Relaxed structures: Fm-3m Ba2MgWO6(100) on Fm-3m NiO(100)

1 cell of Ba2MgWO6(100) on 2 of NiO(100), with [01-1] along [01-1]; the film is strained by +2.8% and +2.7% in the plane and −1.7% along its normal. The learned potential PET-MAD placed the film on the substrate, for up to three pairs of terminations. DFT then relaxed up to 6 Å on each side of the interface, with the rest of the substrate held and the rest of the film rigid, and the same atoms of each slab alone.

The interface (10 Ba, 5 Mg, 36 Ni, 66 O and 5 W atoms), relaxed in r2SCAN+rVV10:
122
Lattice="0 5.8625 0 -5.8727 0 0 0 0 50.4" pbc="T T F"
O -4.407 1.442 6.773
O -1.47 1.442 6.773
Ni -2.939 2.907 6.787
Ni -0.003 2.907 6.787
O -4.407 4.373 6.773
O -1.471 4.373 6.773
Ni -2.939 5.839 6.785
Ni -0.003 5.839 6.785
Ni -4.407 1.441 8.883
Ni -1.471 1.441 8.883
O -2.939 2.906 8.905
O -0.003 2.906 8.905
Ni -4.407 4.372 8.883
Ni -1.471 4.372 8.883
O -2.938 5.838 8.902
O -0.002 5.838 8.902
O -4.405 1.441 11.005
O -1.469 1.441 11.005
Ni -2.937 2.906 10.987
Ni -0.001 2.906 10.987
O -4.406 4.372 11.005
O -1.469 4.372 11.005
Ni -2.938 5.838 10.986
Ni -0.001 5.838 10.986
Ni -4.404 1.44 13.096
Ni -1.468 1.44 13.096
O -2.936 2.906 13.096
O 0 2.906 13.096
Ni -4.404 4.371 13.096
Ni -1.468 4.371 13.096
O -2.936 5.837 13.096
O 0 5.837 13.096
O -4.404 1.445 15.171
O -1.468 1.445 15.171
Ni -2.936 2.911 15.171
Ni 0 2.911 15.171
O -4.404 4.376 15.171
O -1.468 4.376 15.171
Ni -2.936 5.842 15.171
Ni 0 5.842 15.171
Ni -4.404 1.45 17.245
Ni -1.468 1.45 17.245
O -2.936 2.916 17.245
O 0 2.916 17.245
Ni -4.404 4.382 17.245
Ni -1.468 4.382 17.245
O -2.936 5.847 17.245
O 0 5.847 17.245
O -4.404 1.451 19.343
O -1.467 1.452 19.323
Ni -2.934 2.919 19.338
Ni -0.001 2.919 19.338
O -4.404 4.383 19.323
O -1.467 4.383 19.346
Ni -2.934 5.848 19.338
Ni 0 5.848 19.338
Ni -4.403 1.458 21.407
Ni -1.466 1.455 21.419
O -5.868 2.919 21.431
O -2.938 2.919 21.431
Ni -4.403 4.388 21.419
Ni -1.466 4.386 21.433
O -5.87 5.854 21.431
O -2.936 5.854 21.431
O -1.466 1.459 23.413
O -4.402 4.389 23.414
Ni -2.921 2.935 23.527
Ni -0.011 2.935 23.527
Ni -2.923 5.839 23.529
Ni -0.009 5.839 23.529
O -4.402 1.455 23.608
O -1.466 4.388 23.578
O -5.767 0.088 25.622
O -3.036 0.088 25.622
O -5.767 2.818 25.622
O -3.036 2.818 25.622
Mg -1.465 4.384 25.618
W -4.402 1.453 25.678
O -4.401 1.453 27.537
Ba -1.465 1.452 27.522
Ba -4.401 4.383 27.523
O -1.465 4.383 27.635
Mg -4.401 1.451 29.586
O -2.841 3.007 29.555
O -0.088 3.007 29.555
W -1.465 4.383 29.557
O -2.841 5.758 29.555
O -0.088 5.758 29.555
Ba -1.465 1.451 31.538
Ba -4.401 4.383 31.537
O -1.465 4.383 31.473
O -4.401 1.451 31.602
O -5.78 0.074 33.522
O -3.022 0.073 33.522
W -4.401 1.451 33.522
O -5.781 2.829 33.522
O -3.022 2.829 33.522
Mg -1.466 4.383 33.522
O -4.401 1.451 35.441
Ba -1.465 1.451 35.506
Ba -4.401 4.382 35.506
O -1.465 4.382 35.57
Mg -4.402 1.451 37.49
O -2.844 3.005 37.491
O -0.086 3.005 37.491
W -1.465 4.382 37.49
O -2.845 5.76 37.491
O -0.086 5.76 37.49
O -1.465 4.381 39.405
O -4.402 1.45 39.528
Ba -1.464 1.453 39.46
Ba -4.401 4.385 39.459
O -3.027 0.076 41.449
O -5.774 0.079 41.454
W -4.401 1.452 41.458
O -5.773 2.822 41.455
O -3.026 2.822 41.453
Mg -1.468 4.383 41.535
Ba -1.463 1.45 43.344
Ba -4.389 4.387 43.344
O -4.398 1.446 43.369
O -1.48 4.381 43.537

The strained slab of Fm-3m Ba2MgWO6(100) alone (10 Ba, 5 Mg, 30 O and 5 W atoms), relaxed in r2SCAN+rVV10:
50
Lattice="0 5.8625 0 -5.8727 0 0 0 0 32" pbc="T T F"
O -5.736 0.112 7.037
O -3.058 0.11 7.037
O -5.736 2.787 7.036
O -3.059 2.789 7.036
Mg -1.473 4.386 7.05
W -4.399 1.45 7.219
Ba -1.463 1.453 8.934
Ba -4.402 4.382 8.936
O -4.398 1.451 9.033
O -1.464 4.381 9.056
Mg -4.401 1.451 11.045
O -2.839 3.007 10.989
O -0.089 3.008 10.989
W -1.465 4.382 10.989
O -2.839 5.755 10.989
O -0.09 5.756 10.988
O -1.464 4.382 12.908
O -4.401 1.451 13.037
Ba -1.465 1.451 12.973
Ba -4.401 4.382 12.973
O -5.78 0.073 14.957
O -3.022 0.073 14.957
W -4.401 1.451 14.957
O -5.781 2.828 14.957
O -3.022 2.829 14.957
Mg -1.465 4.382 14.957
O -4.401 1.451 16.877
Ba -1.465 1.451 16.941
Ba -4.401 4.382 16.942
O -1.465 4.382 17.006
Mg -4.402 1.451 18.925
O -2.844 3.005 18.926
O -0.086 3.004 18.926
W -1.465 4.382 18.925
O -2.844 5.759 18.926
O -0.086 5.76 18.925
O -1.464 4.38 20.84
Ba -1.464 1.453 20.895
Ba -4.401 4.385 20.894
O -4.401 1.45 20.962
O -5.774 0.078 22.889
O -3.027 0.076 22.885
W -4.401 1.452 22.893
O -5.773 2.822 22.89
O -3.026 2.822 22.888
Mg -1.467 4.383 22.97
O -4.398 1.446 24.804
Ba -1.463 1.45 24.779
Ba -4.389 4.387 24.779
O -1.48 4.38 24.972

The interface (10 Ba, 5 Mg, 36 Ni, 66 O and 5 W atoms), relaxed in r2SCAN+rVV10:
122
Lattice="0 5.8625 0 -5.8727 0 0 0 0 50.4" pbc="T T F"
O -4.407 1.442 6.568
O -1.47 1.442 6.568
Ni -2.939 2.907 6.583
Ni -0.003 2.907 6.583
O -4.407 4.373 6.568
O -1.471 4.373 6.568
Ni -2.939 5.839 6.58
Ni -0.003 5.839 6.58
Ni -4.407 1.441 8.679
Ni -1.471 1.441 8.679
O -2.939 2.906 8.7
O -0.003 2.906 8.7
Ni -4.407 4.372 8.679
Ni -1.471 4.372 8.679
O -2.938 5.838 8.697
O -0.002 5.838 8.697
O -4.405 1.441 10.8
O -1.469 1.441 10.8
Ni -2.937 2.906 10.782
Ni -0.001 2.906 10.782
O -4.406 4.372 10.8
O -1.469 4.372 10.8
Ni -2.938 5.838 10.781
Ni -0.001 5.838 10.781
Ni -4.404 1.44 12.891
Ni -1.468 1.44 12.891
O -2.936 2.906 12.891
O 0 2.906 12.891
Ni -4.404 4.371 12.891
Ni -1.468 4.371 12.891
O -2.936 5.837 12.891
O 0 5.837 12.891
O -4.404 1.445 14.966
O -1.468 1.445 14.966
Ni -2.936 2.911 14.966
Ni 0 2.911 14.966
O -4.404 4.376 14.966
O -1.468 4.376 14.966
Ni -2.936 5.842 14.966
Ni 0 5.842 14.966
Ni -4.404 1.45 17.04
Ni -1.468 1.45 17.04
O -2.936 2.916 17.04
O 0 2.916 17.04
Ni -4.404 4.382 17.04
Ni -1.468 4.382 17.04
O -2.936 5.847 17.04
O 0 5.847 17.04
O -4.408 1.457 19.134
O -1.463 1.457 19.134
Ni -2.936 2.919 19.114
O -4.408 4.38 19.135
O -1.463 4.38 19.135
Ni -2.936 5.849 19.142
Ni -5.872 5.85 19.114
Ni -5.872 2.918 19.156
Ni -4.395 1.45 21.24
Ni -1.475 1.451 21.24
O -2.935 2.918 21.167
Ni -4.395 4.4 21.241
Ni -1.475 4.4 21.241
O -5.871 5.849 21.168
O -2.935 5.856 21.194
O -5.871 2.923 21.272
Ni 0 0.008 23.121
Ni -2.936 2.939 23.12
O -4.409 1.465 23.343
O -1.461 1.466 23.344
O -4.408 4.386 23.347
O -1.462 4.385 23.348
Ni -5.87 2.926 23.489
Ni -2.934 5.857 23.728
O -2.937 5.855 25.752
O -5.863 2.922 25.919
Ba -2.925 2.918 25.956
Ba -5.854 5.849 25.957
W -5.863 2.921 27.842
Mg -2.925 5.852 27.772
O -4.489 1.548 27.856
O -1.365 1.547 27.854
O -4.489 4.294 27.856
O -1.365 4.295 27.854
O -5.865 2.922 29.769
Ba -2.927 2.922 29.849
Ba -5.863 5.853 29.85
O -2.926 5.853 29.894
O -4.306 1.368 31.811
O -1.548 1.368 31.81
Mg -5.864 2.922 31.81
O -4.306 4.475 31.811
O -1.548 4.475 31.811
W -2.927 5.853 31.81
O -2.927 5.853 33.73
Ba -2.927 2.922 33.795
Ba -5.863 5.853 33.794
O -5.863 2.922 33.859
O -4.484 1.544 35.779
O -1.369 1.544 35.779
W -5.863 2.922 35.778
O -4.484 4.3 35.779
O -1.37 4.299 35.779
Mg -2.927 5.853 35.779
O -5.863 2.922 37.698
Ba -2.927 2.922 37.762
Ba -5.863 5.853 37.763
O -2.927 5.853 37.827
O -4.301 1.362 39.746
O -1.551 1.362 39.747
Mg -5.868 2.921 39.694
O -4.301 4.479 39.746
O -1.553 4.476 39.745
W -2.928 5.853 39.749
O -5.859 2.92 41.706
O -2.926 5.85 41.68
Ba -2.924 2.925 41.811
Ba -5.859 5.852 41.807
W -5.861 2.92 43.526
O -4.521 1.581 43.704
O -1.329 1.581 43.704
O -4.523 4.257 43.709
O -1.327 4.259 43.702
Mg -2.921 5.859 43.692

The strained slab of Fm-3m Ba2MgWO6(100) alone (10 Ba, 5 Mg, 30 O and 5 W atoms), relaxed in r2SCAN+rVV10:
50
Lattice="0 5.8625 0 -5.8727 0 0 0 0 32" pbc="T T F"
O -3.11 5.675 7.042
Ba -5.714 0.001 7.214
O -5.823 2.964 7.191
Ba -2.919 3.071 7.216
Mg -2.9 0.021 9.034
O -4.482 1.558 9.11
O -1.366 1.55 9.06
W -5.862 2.926 9.104
O -1.358 4.305 9.109
O -4.495 4.291 9.171
O -0.021 2.895 11.033
Ba -2.925 2.924 11.11
Ba -5.865 5.859 11.11
O -2.918 0.003 11.151
O -4.308 1.37 13.069
O -1.55 1.371 13.069
Mg -5.865 2.924 13.069
O -4.307 4.478 13.069
O -1.549 4.478 13.069
W -2.928 5.856 13.068
O -2.928 5.856 14.988
O -5.865 2.924 15.117
Ba -2.929 2.924 15.053
Ba -5.865 5.856 15.052
O -4.486 1.547 17.037
O -1.371 1.547 17.037
W -5.865 2.924 17.037
O -4.486 4.302 17.037
O -1.372 4.302 17.037
Mg -2.929 5.856 17.037
O -5.865 2.925 18.956
Ba -2.929 2.924 19.02
Ba -5.865 5.856 19.021
O -2.929 5.856 19.085
O -4.303 1.365 21.004
O -1.552 1.365 21.005
Mg -5.869 2.924 20.953
O -4.302 4.482 21.004
O -1.554 4.479 21.003
W -2.929 5.856 21.008
O -2.928 5.853 22.938
O -5.861 2.922 22.964
Ba -2.925 2.928 23.069
Ba -5.861 5.855 23.065
W -5.862 2.922 24.784
Mg -2.923 5.861 24.95
O -4.523 1.583 24.962
O -1.33 1.584 24.962
O -4.525 4.26 24.967
O -1.328 4.261 24.96
